Relaxed structures: amorphous Ca70Zr20La5N5

A learned potential made each cell by melting and quenching, and DFT then relaxed it at 0 K.

A cell of the glass, with its volume free (70 Ca, 5 La, 5 N and 20 Zr atoms), relaxed in r2SCAN:
100
Lattice="15.4867 0 0 0 15.4867 0 0 0 15.4867" pbc="T T T"
Ca 4.974 2.448 0.021
Ca 9.322 6.337 0.174
Ca 1.236 2.232 0.346
Ca 0.446 9.553 0.676
Zr 3.113 5.191 0.982
Ca 3.994 14.514 0.953
Ca 6.421 11.547 1.33
La 3.96 8.293 1.448
N 14.899 7.346 1.462
Ca 7.642 15.451 1.605
Ca 13.804 0.701 1.882
Ca 10.196 10.045 2.027
Ca 14.016 4.777 2.241
Ca 10.832 13.898 2.31
Ca 10.713 2.549 2.409
Ca 7.39 3.965 2.404
Zr 1.001 6.953 2.61
Ca 7.326 7.724 2.783
Ca 2.362 11.411 3.125
Ca 13.598 8.538 3.163
Ca 14.161 12.493 3.222
Ca 1.428 15.121 3.551
Ca 4.802 1.74 3.741
Ca 1.724 3.633 3.786
Ca 10.738 6.292 3.836
Ca 4.663 5.568 4.089
Ca 5.025 13.745 4.571
Ca 5.544 10.064 4.716
Ca 8.43 12.643 4.78
Ca 8.34 1.166 5.232
Ca 2.546 8.103 5.333
Ca 11.833 15.07 5.582
Ca 14.883 5.927 5.688
Ca 11.696 11.102 5.757
Ca 14.828 1.854 5.859
Ca 15.234 9.982 5.862
Ca 7.889 4.945 5.976
Ca 11.498 3.408 6.186
Ca 8.84 8.652 6.234
Ca 15.168 13.591 6.826
Ca 2.913 0.422 6.859
Zr 5.226 2.899 6.904
Ca 2.949 11.712 7.211
Ca 5.448 7.428 7.446
Zr 6.247 15.243 7.447
Ca 2.419 4.706 7.524
Ca 12.331 7.478 7.48
Ca 6.705 11.384 8.014
Zr 7.544 2.398 8.324
Ca 9.816 13.419 8.449
Zr 10.071 1.318 8.96
La 9.884 4.889 9.04
Ca 1.167 8.518 8.991
Ca 13.992 3.989 9.104
Ca 13.521 10.863 9.13
Ca 13.018 15.439 9.319
Zr 4.936 1.339 9.469
Ca 0.913 1.162 9.599
Zr 6.321 4.709 9.592
Ca 10.029 9.469 9.663
Ca 4.507 13.657 10.152
Zr 7.489 15.421 10.172
Zr 3.32 3.455 10.391
Zr 4.182 6.432 10.442
Zr 6.986 7.795 10.443
Ca 4.379 9.808 10.639
Ca 0.847 12.94 10.732
Zr 1.337 5.818 10.998
Zr 8.658 2.753 11.11
N 4.913 4.547 11.406
Zr 11.667 2.366 11.458
Ca 13.265 6.783 11.506
Ca 7.783 11.916 11.463
N 5.45 7.843 11.822
Ca 12.013 12.792 11.84
Zr 9.761 15.452 11.751
Zr 5.813 2.647 11.995
Ca 9.608 6.087 12.17
La 0.079 3.458 12.549
Zr 6.253 5.841 12.555
Ca 15.227 9.871 12.584
Ca 2.947 0.679 12.694
N 10.188 1.886 12.73
Ca 14.322 0.151 12.853
N 1.773 5.818 12.939
Zr 3.436 4.543 13.21
Ca 10.644 9.477 13.268
La 3.397 7.796 13.387
Ca 6.488 14.93 13.417
Ca 6.842 8.896 13.785
Ca 3.66 11.747 13.891
Ca 8.559 2.772 14.308
Ca 12.348 3.966 14.409
Ca 11.211 0.482 14.54
Ca 9.25 12.768 14.618
La 0.541 6.108 14.894
Ca 12.89 11.812 15.29
Ca 0.629 13.551 15.338
Zr 5.614 5.749 15.382
Ca 12.929 7.62 15.473

A cell of the glass, with its volume free (70 Ca, 5 La, 5 N and 20 Zr atoms), relaxed in r2SCAN:
100
Lattice="15.4511 0 0 0 15.4511 0 0 0 15.4511" pbc="T T T"
Zr 14.535 3.584 0.092
Ca 6.383 14.509 0.063
Ca 10.484 14.891 0.129
Zr 12.744 6.151 0.297
Zr 1.322 1.473 0.43
Zr 0.546 6.313 0.439
Ca 7.852 11.382 0.416
Ca 15.161 12.294 0.543
Ca 3.908 11.058 0.57
Ca 6.046 4.697 0.94
Ca 10.001 3.98 1.029
Ca 10.145 7.988 1.192
Zr 2.626 3.872 1.566
Ca 6.029 8.228 1.669
N 4.888 2.801 1.755
Zr 1.059 9.089 1.753
Ca 11.552 11.289 1.773
Ca 7.22 1.748 2.166
Ca 12.575 1.991 2.407
N 0.594 7.068 2.502
Zr 13.893 7.782 2.576
Ca 3.921 0.81 2.739
Zr 2.767 6.623 2.83
Zr 15.264 5.031 3.133
Zr 12.252 5.226 3.171
Ca 13.378 14.19 3.246
Ca 1.739 13.309 3.287
Ca 9.323 14.102 3.485
Ca 5.587 13.103 3.79
Ca 0.517 1.68 3.894
Ca 8.317 6.157 3.897
Ca 7.957 10.274 4.003
La 14.607 10.642 4.005
Ca 5.09 3.7 4.073
Ca 3.354 9.734 4.07
Zr 0.749 7.808 4.574
Ca 11.206 8.49 4.724
Ca 9.95 3.237 4.942
N 2.732 7.12 4.936
Zr 13.642 6.388 5.351
Zr 13.437 3.473 5.492
Ca 5.052 7.08 5.53
Ca 1.972 4.722 5.655
Ca 6.988 0.82 5.932
Ca 11.882 11.922 6.149
Ca 3.239 15.358 6.286
Ca 11.241 0.291 6.373
Ca 1.559 11.586 6.737
Ca 14.766 14.671 6.753
Ca 8.443 12.751 6.912
Ca 8.352 8.548 7.222
Ca 5.199 10.742 7.171
Ca 14.055 8.919 7.3
Ca 2.223 7.795 7.413
Ca 7.561 4.692 7.653
La 11.3 5.862 7.728
La 14.714 5.369 8.01
Ca 0.793 2.183 8.638
Ca 4.487 2.782 8.681
Ca 5.81 14.034 9.007
Ca 12.495 2.488 9.155
Ca 14.461 11.806 9.415
Ca 8.463 1.154 9.471
Ca 5.23 7.269 9.53
Ca 10.989 13.635 9.543
Ca 11.286 9.626 9.693
Ca 2.311 14.093 9.656
Ca 2.895 10.228 10.206
Ca 7.543 10.843 10.195
Ca 8.72 7.283 10.661
Ca 14.312 15.093 10.651
Zr 13.009 5.245 10.891
Ca 1.695 5.345 10.94
La 10.014 4.101 11.046
Ca 14.548 8.434 11.023
N 12.344 3.255 11.555
Ca 5.261 0.643 12.055
Ca 11.43 1.095 12.248
Ca 5.526 4.447 12.253
Zr 14.56 2.993 12.361
Ca 8.522 13.757 12.406
Ca 1.738 1.078 12.488
Ca 4.849 12.426 12.56
Ca 0.89 12.468 12.638
Zr 11.618 6.931 12.865
Ca 12.47 12.489 12.933
Ca 6.012 8.862 13.142
Ca 9.871 9.867 13.275
Zr 14.461 5.843 13.383
Zr 12.001 4.075 13.591
Ca 1.708 9.012 13.655
Ca 8.152 2.136 13.82
N 0.25 2.257 14.097
Zr 1.827 3.846 14.076
Ca 8.568 6.126 14.078
Ca 14.225 0.276 14.504
Ca 3.663 6.545 14.832
Ca 13.632 9.159 14.795
La 2.933 14.412 15.101
Zr 4.332 2.11 15.328

A cell of the glass, with its volume free (70 Ca, 5 La, 5 N and 20 Zr atoms), relaxed in r2SCAN:
100
Lattice="15.475 0 0 0 15.475 0 0 0 15.475" pbc="T T T"
Zr 0.44 2.342 0.126
Ca 9.765 5.803 0.308
Ca 12.572 2.131 0.429
Ca 9.575 15.241 0.417
N 2.653 2.775 0.651
Ca 14.053 5.67 0.685
Ca 6.1 14.885 1.112
Ca 4.978 3.136 1.225
Zr 1.894 4.651 1.167
Ca 5.044 10.865 1.377
Ca 13.674 9.547 1.604
Ca 6.081 6.783 1.846
Ca 9.879 9.005 2.142
Ca 12.479 13.669 2.116
Zr 3.047 14.132 2.108
Ca 8.627 2.829 2.212
Ca 8.402 12.334 2.261
Zr 0.164 0.152 2.381
Ca 2.137 8.269 2.37
Zr 2.356 1.861 2.782
Zr 15.123 3.3 2.916
Ca 0.313 12.372 3.024
Ca 11.692 4.865 3.29
Zr 4.947 0.524 3.804
Ca 15.154 6.478 4.149
Ca 12.386 1.255 4.231
Zr 5.385 13.424 4.165
Ca 8.71 6.464 4.626
Ca 8.379 15.229 4.581
Ca 3.335 11.003 4.75
Ca 6.137 3.718 4.842
Ca 2.456 4.604 4.796
Zr 2.234 14.734 4.756
Ca 7.257 10.214 4.95
Ca 12.01 8.05 5.136
Ca 11.107 11.816 5.139
Ca 4.956 7.387 5.204
Zr 0.462 1.951 5.337
Ca 15.2 9.927 5.491
Zr 13.612 4.093 5.916
Zr 3.605 1.722 6.08
Ca 9.779 2.944 6.296
Ca 14.346 14.271 6.257
N 1.954 2.925 6.657
Ca 2.268 7.606 7.377
Ca 4.421 14.296 7.38
Zr 0.529 4.104 7.694
Ca 8.04 12.736 7.725
Ca 6.552 1.287 7.798
Ca 14.327 7 7.805
Ca 1.607 12.17 7.774
Ca 9.836 9.084 7.927
Ca 11.292 14.96 7.897
N 13.555 0.056 8.044
N 13.762 4.538 7.983
Ca 7.253 6.061 7.969
N 4.101 1.246 8.06
Zr 13.653 2.044 8.171
Ca 11.413 5.378 8.186
Ca 4.973 10.047 8.23
La 1.389 0.782 8.295
La 3.761 3.799 8.393
Ca 13.324 11.077 8.467
Zr 14.059 4.539 10.191
Ca 13.992 14.774 10.184
Ca 10.9 2.503 10.32
Ca 1.023 9.583 10.375
Ca 4.034 0.909 10.508
Zr 0.652 2.623 10.502
Ca 5.497 12.971 10.62
Ca 7.15 3.456 10.685
Ca 12.707 8.132 10.727
Ca 1.584 5.935 10.752
Ca 7.662 9.851 10.838
Ca 5.156 6.947 10.907
Ca 10.601 11.889 10.934
Ca 8.502 15.151 10.902
Ca 1.618 13.252 11.4
Ca 9.262 6.456 11.471
Zr 13.67 2.156 12.281
Ca 4.157 10.125 12.539
Ca 13.96 11.416 12.707
Zr 0.998 1.007 12.86
La 12.38 4.993 12.913
Ca 11.793 14.891 13.049
Zr 0.066 4.145 13.166
Ca 6.168 1.052 13.505
La 3.079 3.429 13.572
Ca 15.333 7.76 13.572
Ca 9.56 2.675 13.671
Ca 7.565 12.622 13.725
Ca 6.585 5.06 13.962
Ca 11.453 8.478 14.026
Ca 3.887 13.533 14.033
Ca 7.512 8.841 14.434
Ca 3.396 7.101 14.508
Ca 10.889 11.764 14.968
La 15.205 14.423 15.025
Ca 1.473 10.928 15.145
Zr 2.817 0.709 15.452

A cell of the glass, with its volume free (70 Ca, 5 La, 5 N and 20 Zr atoms), relaxed in r2SCAN:
100
Lattice="15.459 0 0 0 15.459 0 0 0 15.459" pbc="T T T"
Zr 15.456 6.027 0.021
Ca 1.866 12.864 0.334
Zr 12.495 6.099 0.397
Ca 14.004 14.867 0.383
Ca 8.406 11.306 0.573
Zr 5.259 13.081 0.563
Ca 6.577 3.931 1.068
Ca 2.693 7.319 1.295
Zr 2.068 0.693 1.415
Ca 7 7.841 1.574
Ca 13.1 11.381 1.633
Zr 5.127 0.692 1.744
Ca 10.463 14.207 1.983
N 0.487 6.223 2.08
Zr 14.184 7.794 2.182
La 2.205 3.969 2.32
N 12.522 6.187 2.473
Ca 10.778 8.039 2.543
Zr 14.259 4.752 2.567
Zr 6.807 13.714 2.647
Zr 7.922 1.522 2.901
Ca 4.875 10.603 2.937
Ca 10.88 4.371 2.953
Zr 3.681 13.837 3.112
Ca 1.185 10.073 3.419
Ca 0.209 13.886 3.522
Zr 0.127 1.907 3.555
Ca 12.414 1.156 3.782
Zr 5.337 2.853 3.989
Zr 0.689 6.529 4.11
Ca 9.886 11.225 4.191
Zr 2.945 1.074 4.274
Ca 7.737 5.172 4.349
Ca 4.269 6.543 4.321
N 14.827 8.221 4.368
Zr 13.588 9.823 4.551
Zr 6.045 0.078 4.734
Ca 12.81 6.682 4.888
Ca 9.225 14.767 5.183
Ca 7.495 8.618 5.394
Zr 7.657 2.207 5.879
La 1.885 3.768 5.905
Ca 6.336 12.23 5.906
Ca 12.751 13.238 5.939
Ca 13.79 3.67 6.038
La 0.063 0.544 6.387
Ca 0.777 11.872 6.582
Ca 15.289 8.303 6.833
Zr 4.852 2.096 6.857
Ca 3.751 9.215 6.865
La 3.493 14.451 6.934
Ca 11.086 9.009 7.031
Ca 9.822 5.313 7.477
Ca 10.81 1.393 7.596
Ca 5.639 5.613 7.583
N 5.557 13.672 7.615
Zr 6.85 15.178 7.734
Ca 9.544 12.509 8.048
Ca 1.869 6.116 8.942
Ca 13.451 5.762 9.049
Ca 7.874 9.17 9.017
Ca 2.124 2.055 9.078
Ca 13.401 10.732 9.092
Ca 7.281 2.701 9.182
Ca 5.287 12.059 9.247
Ca 13.974 2.142 9.686
Ca 0.732 13.925 9.66
Ca 1.451 9.974 10.045
Ca 12.484 14.314 10.024
Ca 4.86 0.132 10.468
Ca 4.767 8.442 10.767
Ca 10.533 3.284 10.891
Ca 7.647 5.873 10.928
Ca 4.281 4.189 11.012
Ca 10.835 7.491 10.972
Ca 8.928 15.197 10.953
Ca 10.385 11.212 11.354
Ca 14.298 7.851 12.039
Ca 0.455 3.964 12.066
Ca 2.939 12.39 12.337
Zr 12.85 1.272 12.722
Ca 14.331 12.261 12.709
Ca 6.75 12.599 12.692
Ca 0.652 0.518 12.827
Ca 2.211 7.069 12.928
N 14.463 2.311 12.998
Ca 7.141 2.665 13.05
La 12.769 4.546 13.111
Ca 7.88 9.015 13.075
Ca 11.025 13.69 13.89
Ca 4.145 0.007 14.039
Ca 5.51 6.292 13.974
Ca 3.204 3.411 14.546
Ca 9.366 5.799 14.506
Ca 11.689 9.185 14.461
Ca 4.458 9.985 14.627
Ca 0.279 9.586 14.947
Ca 7.741 15.235 15.202
Ca 10.718 2.236 15.391
Ca 14.739 2.713 15.415

A cell of the glass, with its volume free (70 Ca, 5 La, 5 N and 20 Zr atoms), relaxed in r2SCAN:
100
Lattice="15.3852 0 0 0 15.3852 0 0 0 15.3852" pbc="T T T"
Ca 11.261 3.188 0.011
Ca 12.127 6.932 0.632
Ca 13.36 0.264 0.903
Ca 4.028 3.188 0.861
Zr 3.352 11.429 0.902
Ca 13.421 10.357 1.111
Ca 14.695 4.161 1.204
Zr 2.387 6.427 1.232
Ca 6.894 11.976 1.336
Ca 8.418 5.5 1.439
Zr 1.248 9.298 1.544
N 2.383 13.195 1.476
Ca 6.728 0.722 1.805
Ca 5.42 8.27 1.88
Ca 10.318 12.853 2.038
Ca 1.634 0.149 2.445
La 10.403 1.126 2.871
Zr 1.248 12.35 3.034
Ca 10.262 9.148 3.174
Ca 14.843 6.997 3.38
Ca 4.203 13.448 3.523
Ca 5.183 4.893 3.84
Ca 11.521 4.955 3.775
Zr 2.778 7.021 3.83
Ca 13.411 13.702 3.831
Ca 1.627 3.784 3.859
Zr 3.23 10.008 3.886
N 2.015 13.847 4.327
Ca 13.887 1.941 4.622
Ca 14.184 10.19 4.737
Ca 6.631 10.786 4.7
Ca 8.252 3.235 4.792
Ca 7.922 6.984 4.924
Ca 7.725 14.489 4.898
Ca 4.373 1.584 5.503
Zr 1.307 15.137 5.664
Ca 10.527 11.793 5.846
Zr 1.678 8.606 6.04
Zr 4.786 7.832 6.066
La 1.805 11.914 6.239
Ca 11.734 7.854 6.445
Ca 10.943 0.154 6.45
Zr 2.833 5.73 6.547
N 2.704 0.43 7.129
Ca 1.405 2.623 7.25
La 15.241 5.949 7.195
Zr 4.298 10.31 7.19
Ca 11.872 3.72 7.29
Zr 5.638 5.009 7.256
Ca 13.97 13.059 7.328
Ca 4.385 13.861 7.492
Ca 8.018 9.391 7.627
Ca 7.805 1.831 7.928
Ca 8.826 5.754 8.138
Ca 7.81 13.17 8.443
Ca 14.72 9.487 8.578
Zr 2.701 8.061 8.657
Zr 1.564 14.893 8.698
La 13.888 0.84 8.812
Ca 4.176 1.458 9.062
Zr 5.558 7.558 9.09
Ca 11.205 10.586 9.51
La 2.422 11.566 9.83
N 3.174 14.314 9.812
Ca 3.426 5.099 9.942
Ca 12.083 6.492 9.912
Ca 10.958 14.428 10.065
Ca 5.739 10.756 10.313
Ca 6.877 4.445 10.715
Ca 0.595 2.902 10.761
Ca 10.661 2.885 10.889
Ca 14.294 12.798 10.9
Zr 4.821 13.986 10.976
Ca 8.438 8.255 11.124
Ca 7.665 0.558 11.203
Ca 0.381 7.169 11.169
Zr 3.546 8.516 11.646
Ca 8.755 12.037 12.033
Ca 1.825 14.674 12.004
Ca 13.306 0.707 12.637
Ca 4.425 2.011 12.688
Ca 12.497 8.825 12.739
N 4.02 13.758 12.817
Ca 13.612 4.769 13.055
Ca 0.528 10.224 13.114
Zr 3.564 11.767 13.115
Ca 9.803 5.834 13.215
Ca 2.274 5.25 13.478
Ca 5.668 6.233 13.826
Ca 6.073 9.815 13.785
Ca 12.053 12.475 13.788
Ca 6.315 13.824 13.846
Ca 7.64 2.837 14.264
Ca 0.896 1.938 14.462
Zr 2.906 8.542 14.521
Ca 9.775 15.23 14.454
Zr 0.136 7.277 14.998
Ca 9.487 9.526 14.973
Ca 0.464 13.029 15.234
Ca 3.534 14.544 15.175

A cell of the glass, with its volume free (70 Ca, 5 La, 5 N and 20 Zr atoms), relaxed in r2SCAN:
100
Lattice="15.4649 0 0 0 15.4649 0 0 0 15.4649" pbc="T T T"
Zr 4.083 8.162 0.399
Ca 7.795 2.479 0.51
Zr 4.898 10.967 0.463
Zr 2.855 12.996 0.883
Ca 14.871 12.091 1.085
Zr 5.852 14.275 1.064
Ca 10.12 5.912 1.327
Ca 14.822 8.251 1.477
Zr 7.661 11.705 1.542
Ca 4.446 2.646 1.658
Ca 9.681 14.798 2.007
Zr 12.915 0.017 2.212
La 0.853 0.322 2.198
Ca 2.298 5.972 2.155
Ca 13.722 3.785 2.281
Ca 6.341 5.887 2.361
Zr 5.931 9.313 2.609
Zr 2.953 9.898 2.657
Ca 11.699 12.021 2.818
Zr 3.697 14.991 2.949
Ca 9.118 9.424 3.295
Zr 5.138 12.233 3.308
Zr 1.749 12.527 3.34
N 11.927 14.296 3.347
Ca 9.741 2.95 3.514
N 7.129 10.975 3.461
Ca 12.258 7.509 4.013
Ca 6.682 0.591 4.081
Ca 2.524 2.822 4.715
Ca 8.381 12.622 4.686
Ca 15.436 9.982 4.8
Ca 14.055 13.581 4.751
Ca 15.395 5.794 5.141
Ca 3.741 7.647 5.103
Ca 11.015 15.285 5.277
Ca 14.444 1.657 5.433
Ca 8.827 6.62 5.464
Zr 3.188 11.305 5.561
Ca 5.988 4.174 5.657
Ca 6.503 10.096 5.766
Ca 2.131 14.582 5.868
Ca 11.787 4.194 6.087
Ca 11.731 10.663 6.306
Ca 5.455 13.558 6.734
N 3.094 12.648 7.206
Ca 8.342 1.849 7.359
Ca 2.915 5.063 7.772
La 5.933 7.239 8.036
Ca 12.511 7.185 7.968
Ca 0.86 8.173 7.953
Ca 4.333 1.597 8.1
La 0.705 12.073 8.056
Ca 12.802 13.501 8.4
Ca 9.12 13.641 8.432
Ca 14.927 4.054 8.516
Ca 9.228 9.301 8.529
Ca 3.606 10.341 8.529
Ca 11.951 1.582 8.593
Zr 3.198 13.935 8.832
Ca 9.132 5.348 8.928
Ca 0.316 0.277 9.045
Ca 13.548 10.187 9.849
Ca 6.408 11.209 10.068
N 1.536 13.885 10.111
Ca 6.041 4.134 10.306
Ca 3.387 7.247 10.757
Ca 6.051 14.431 10.783
Ca 11.833 4.392 10.95
Ca 14.88 6.78 11.114
Ca 9.046 1.632 11.168
Zr 3.157 12.452 11.151
Ca 2.416 3.719 11.322
Zr 0.025 12.982 11.255
Ca 10.536 11.75 11.391
Ca 7.172 7.715 11.467
Zr 1.259 10.119 11.539
Ca 12.344 15.085 11.679
Ca 2.282 0.029 11.927
Ca 10.977 7.963 11.897
N 5.325 12.189 12.025
Ca 14.543 2.571 12.165
La 4.373 9.969 12.897
Ca 5.422 1.635 13.257
Ca 8.889 4.845 13.287
Ca 7.426 11.536 13.308
La 14.365 10.218 13.436
Zr 1.691 12.404 13.638
Zr 4.713 13.373 13.653
Ca 1.465 6.936 13.99
Ca 8.405 14.796 14.017
Ca 4.981 5.279 14.135
Ca 13.126 5.782 14.394
Ca 15.041 15.071 14.431
Ca 11.775 13.184 14.736
Ca 11.484 1.995 14.819
Ca 1.413 3.138 15.024
Ca 7.442 8.377 15.205
Zr 3.263 0.105 15.333
Zr 1.858 10.029 15.309
Ca 11.097 9.513 15.448
